Relaxed structures from a DFT study of P substituting for Al at the Σ7 (321)[-111] symmetric tilt grain boundary in CsCl-type NiAl

They can include metastable forms and reference structures, such as a clean host or a free molecule. Learned potentials proposed many of the starting structures, and made any amorphous part.

A bicrystal and its third vector (Al101Ni102P), relaxed in r2SCAN:
204
Lattice="8.267 -6.1864 0.0039 6.6136 6.1864 0.0001 0.0071 -0.0072 26.4802" pbc="T T T"
Ni 4.888 -1.064 0.618
Ni 9.849 -1.067 0.626
Al 2.413 -1.02 0.624
Al 7.374 -1.023 0.624
Al 12.334 -1.023 0.631
Ni 6.542 5.121 0.624
Al 7.398 -4.946 1.084
Al 4.091 1.241 1.081
Al 9.049 1.241 1.085
Ni 1.608 1.286 1.198
Ni 6.568 1.288 1.194
Ni 11.526 1.286 1.189
Ni 6.431 -2.783 2.071
Ni 11.394 -2.783 2.08
Al 3.995 -2.745 2.136
Al 8.957 -2.747 2.14
Al 5.65 3.442 2.142
Ni 8.086 3.408 2.075
Al 0.767 -0.502 2.804
Ni 3.264 -0.471 2.775
Al 5.726 -0.502 2.794
Ni 8.222 -0.472 2.775
Al 10.687 -0.504 2.804
Ni 13.184 -0.472 2.784
Ni 8.144 -4.515 3.532
Ni 4.836 1.672 3.528
Ni 9.795 1.674 3.525
Al 2.369 1.669 3.563
Al 7.329 1.672 3.553
Al 12.29 1.669 3.554
Al 7.341 -2.291 4.316
Al 12.302 -2.292 4.33
Al 8.995 3.901 4.319
Ni 4.875 -2.294 4.357
Ni 9.833 -2.301 4.371
Ni 6.531 3.889 4.37
Ni 1.578 -0.085 5.089
Al 4.052 -0.081 5.094
Ni 6.538 -0.083 5.064
Al 9.015 -0.084 5.087
Ni 11.499 -0.084 5.077
Al 13.976 -0.084 5.104
Ni 8.184 2.125 5.85
Ni 6.526 -4.063 5.856
Al 9.004 -4.08 5.875
Ni 3.218 2.117 5.869
Al 5.696 2.112 5.861
Al 10.658 2.115 5.857
Ni 3.243 -1.864 6.606
Al 5.715 -1.853 6.624
Ni 8.199 -1.87 6.603
Al 10.677 -1.852 6.637
Ni 4.903 4.315 6.62
Al 7.373 4.334 6.65
Al 7.334 0.358 7.336
Al 12.295 0.354 7.349
Ni 8.148 -5.854 7.418
Ni 4.843 0.344 7.401
Al 2.377 0.358 7.385
Ni 9.801 0.352 7.388
Al 7.354 -3.633 8.146
Al 4.044 2.56 8.143
Al 9 2.565 8.137
Ni 4.873 -3.592 8.189
Ni 9.835 -3.583 8.208
Ni 6.515 2.589 8.195
Al 4.08 -1.402 8.942
Ni 6.603 -1.425 8.885
Al 9.033 -1.379 8.944
Ni 11.571 -1.423 8.903
Ni 8.265 4.768 8.943
Al 5.735 4.77 8.996
Al 5.675 0.709 9.624
Al 10.621 0.723 9.629
Ni 8.076 0.797 9.596
Ni 13.05 0.771 9.605
Al 8.975 -5.453 9.653
Ni 3.173 0.807 9.697
Ni 8.208 -3.139 10.407
Ni 9.858 3.009 10.395
Al 5.721 -3.033 10.479
Al 10.65 -2.99 10.472
Ni 4.848 2.916 10.461
Al 7.373 3.131 10.487
Al 2.52 -1.043 11.417
Al 7.441 -1.005 11.404
Al 12.444 -1.017 11.408
Al 7.39 -4.955 11.724
P 4.085 1.205 11.718
Al 9.033 1.195 11.719
Ni 1.678 1.266 11.728
Ni 6.537 1.27 11.733
Ni 11.528 1.261 11.718
Ni 10.049 -0.949 11.921
Ni 6.775 5.293 11.9
Ni 5.011 -0.811 11.995
Al 4.099 -2.932 12.748
Ni 3.359 3.122 12.719
Ni 6.6 -2.932 12.769
Al 9.046 -2.946 12.759
Ni 8.281 3.209 12.788
Al 5.789 3.309 12.762
Ni 4.995 1.098 13.781
Ni 8.355 -5.137 13.855
Al 2.546 0.998 13.873
Al 7.505 1.017 13.858
Ni 9.994 1.049 13.854
Al 12.47 1.025 13.856
Al 10.808 -1.272 14.314
Al 7.495 4.934 14.35
Ni 3.348 -1.305 14.448
Ni 8.322 -1.283 14.429
Al 5.83 -1.241 14.361
Ni 13.288 -1.273 14.455
Ni 6.804 -3.41 15.303
Ni 3.482 2.774 15.3
Ni 8.449 2.763 15.316
Al 9.233 -3.45 15.383
Al 5.918 2.735 15.37
Al 10.888 2.73 15.374
Ni 1.71 0.463 16.026
Al 4.206 0.5 16.021
Ni 6.663 0.473 16.002
Al 9.161 0.494 16.035
Ni 11.628 0.455 16.005
Al 14.123 0.503 16.04
Al 2.594 -1.683 16.8
Ni 5.084 -1.682 16.767
Al 7.554 -1.674 16.792
Ni 10.049 -1.68 16.765
Al 12.515 -1.684 16.799
Ni 6.738 4.505 16.768
Al 5.89 -3.905 17.553
Ni 8.355 -3.894 17.602
Al 2.585 2.284 17.556
Ni 5.049 2.286 17.599
Al 7.541 2.28 17.56
Ni 10.009 2.286 17.602
Al 0.912 0.076 18.333
Ni 3.391 0.079 18.304
Al 5.876 0.075 18.325
Ni 8.36 0.074 18.317
Al 10.836 0.073 18.327
Ni 13.309 0.075 18.311
Al 4.229 -2.118 19.099
Ni 6.705 -2.132 19.095
Al 9.19 -2.12 19.098
Ni 11.666 -2.133 19.104
Al 5.882 4.065 19.1
Ni 8.356 4.055 19.1
Ni 6.677 1.86 19.849
Ni 11.638 1.861 19.843
Al 7.513 -4.344 19.874
Ni 9.985 -4.322 19.851
Al 4.207 1.842 19.873
Al 9.167 1.843 19.874
Al 2.598 -0.36 20.585
Ni 5.092 -0.351 20.636
Al 7.557 -0.362 20.586
Ni 10.052 -0.351 20.64
Al 12.518 -0.362 20.59
Ni 6.745 5.835 20.639
Al 5.878 -2.57 21.384
Ni 8.358 -2.608 21.427
Al 10.837 -2.57 21.391
Ni 5.051 3.578 21.429
Al 7.53 3.617 21.388
Ni 10.012 3.578 21.427
Ni 8.275 1.418 22.149
Ni 6.623 -4.771 22.154
Al 9.142 -4.801 22.212
Ni 3.317 1.416 22.154
Al 5.835 1.385 22.21
Al 10.796 1.386 22.206
Ni 1.846 -0.789 22.838
Ni 6.807 -0.79 22.838
Ni 11.765 -0.789 22.84
Al 4.268 -0.741 22.868
Al 9.228 -0.738 22.87
Al 5.921 5.446 22.871
Ni 5.006 -3.038 23.649
Al 7.49 -3.134 23.72
Ni 9.965 -3.038 23.655
Al 4.182 3.055 23.72
Ni 6.658 3.147 23.652
Al 9.143 3.051 23.721
Al 2.453 1.01 24.655
Al 7.418 1.009 24.654
Al 12.372 1.01 24.656
Ni 3.362 -1.258 24.962
Ni 8.324 -1.26 24.964
Ni 13.283 -1.258 24.969
Al 5.85 -1.211 24.96
Al 10.81 -1.212 24.966
Al 7.503 4.974 24.962
Ni 8.156 -5.242 25.089
Ni 4.852 0.948 25.083
Ni 9.812 0.944 25.108
Al 9.135 -3.258 26.003
Ni 6.608 -3.223 26.029
Al 5.828 2.931 25.999
Al 10.789 2.934 25.996
Ni 3.301 2.963 26.031
Ni 8.261 2.964 26.032

A bicrystal and its third vector (Al33Ni34P), relaxed in r2SCAN:
68
Lattice="4.9602 0 0.0012 1.6534 6.1864 -0.0025 0.0063 -0.0123 26.4566" pbc="T T T"
Ni 1.585 5.12 0.627
Al 4.07 5.163 0.63
Al 4.091 1.24 1.088
Ni 1.607 1.285 1.199
Ni 3.125 3.403 2.077
Al 5.65 3.439 2.144
Al 2.423 5.682 2.806
Ni 4.918 5.715 2.781
Ni 4.838 1.67 3.538
Al 2.37 1.668 3.561
Al 4.035 3.894 4.324
Ni 1.568 3.885 4.37
Ni 3.237 6.101 5.086
Al 5.712 6.1 5.102
Al 0.741 2.11 5.871
Ni 3.225 2.114 5.862
Al 2.408 4.33 6.64
Ni 4.89 4.32 6.614
Ni 4.859 0.343 7.412
Al 2.391 0.359 7.379
Al 4.039 2.555 8.14
Ni 1.556 2.586 8.205
Ni 3.297 4.765 8.909
Al 5.712 4.777 8.952
Al 0.731 0.707 9.64
Ni 3.184 0.795 9.708
Ni 4.828 2.914 10.455
Al 2.351 3.202 10.46
Al 4.143 5.152 11.397
P 4.076 1.234 11.718
Ni 1.666 1.283 11.729
Ni 1.728 5.411 11.93
Ni 3.341 3.16 12.696
Al 5.788 3.312 12.744
Ni 5.019 1.07 13.749
Al 2.559 0.999 13.851
Al 2.546 4.917 14.317
Ni 5.022 4.892 14.439
Al 0.962 2.715 15.35
Ni 3.487 2.762 15.28
Ni 1.715 0.444 15.977
Al 4.217 0.496 15.999
Ni 1.78 4.498 16.735
Al 4.251 4.493 16.777
Al 2.587 2.269 17.529
Ni 5.051 2.277 17.578
Al 0.925 0.065 18.301
Ni 3.409 0.062 18.287
Ni 3.403 4.043 19.077
Al 5.889 4.054 19.074
Ni 1.723 1.851 19.821
Al 4.212 1.831 19.851
Ni 1.792 5.823 20.612
Al 4.258 5.815 20.562
Al 2.575 3.605 21.365
Ni 5.055 3.569 21.407
Ni 3.32 1.407 22.128
Al 0.88 1.375 22.184
Ni 3.503 5.386 22.814
Al 5.925 5.437 22.848
Ni 1.701 3.14 23.629
Al 4.186 3.043 23.7
Al 2.457 1.001 24.631
Ni 5.019 4.919 24.944
Al 2.546 4.967 24.941
Ni 4.853 0.938 25.082
Al 0.872 2.924 25.98
Ni 3.303 2.953 26.009
